Relaxed point defects in Re8Al7Si9 (P4mm)

Each is one defect in a periodic cell, named by the atoms that it adds and removes. Nearby atoms may have rearranged, and its site needn't be the most stable one. Unless it was free, the lattice is the bulk crystal's, which may come from another functional.

One interstitial H atom (Al14HRe16Si18), relaxed in r2SCAN with the lattice free:
49
Lattice="6.3389 -6.4217 0.0013 6.3388 -0.0017 7.9659 -25.3555 0.0032 -15.9317" pbc="T T T"
Al -19.007 -3.222 -13.211
Al -22.196 -0.051 -13.223
Re -14.23 -5.018 -11.809
Re -17.428 -1.591 -11.803
Si -15.75 -3.222 -10.651
Si -19 -0.041 -10.564
Si -14.261 -4.857 -9.273
Si -11.094 -4.813 -9.251
Si -17.408 -1.631 -9.252
Si -14.261 -1.587 -9.259
Re -15.833 -3.225 -8.093
Re -12.681 -3.225 -8.086
Re -19.005 -0.015 -8.052
Re -15.848 -0.01 -8.062
Al -11.106 -4.844 -6.653
Al -7.918 -4.857 -6.608
Al -14.255 -1.63 -6.646
Al -11.077 -1.622 -6.633
Al -3.175 -6.385 -5.25
Al -9.557 -3.296 -5.237
Al -6.286 -3.295 -5.24
H -7.901 -2.443 -5.181
Si -12.669 -0.049 -5.227
Re -4.77 -4.866 -3.823
Re -1.556 -4.826 -3.82
Re -4.791 -1.599 -3.831
Re -7.893 -1.409 -3.823
Si -6.414 -3.229 -2.684
Si -3.175 -6.397 -2.619
Si 0.019 -6.399 -2.577
Si -3.175 -3.225 -2.648
Si -1.582 -4.817 -1.264
Si 1.607 -4.815 -1.287
Si -4.758 -1.633 -1.285
Si -1.582 -1.637 -1.297
Re -3.165 -3.223 -0.105
Re 0.008 -3.223 -0.1
Re -6.325 -0.011 -0.072
Re -3.168 -0.018 -0.107
Al 1.605 -4.838 1.31
Al 4.762 -4.816 1.314
Al -1.582 -1.552 1.268
Al 1.576 -1.63 1.332
Si 6.346 -6.388 2.746
Al 3.173 -3.226 2.729
Re 7.908 -4.874 4.135
Re 4.784 -1.629 4.139
Si 6.358 -3.228 5.319
Si 3.166 -0.044 5.326
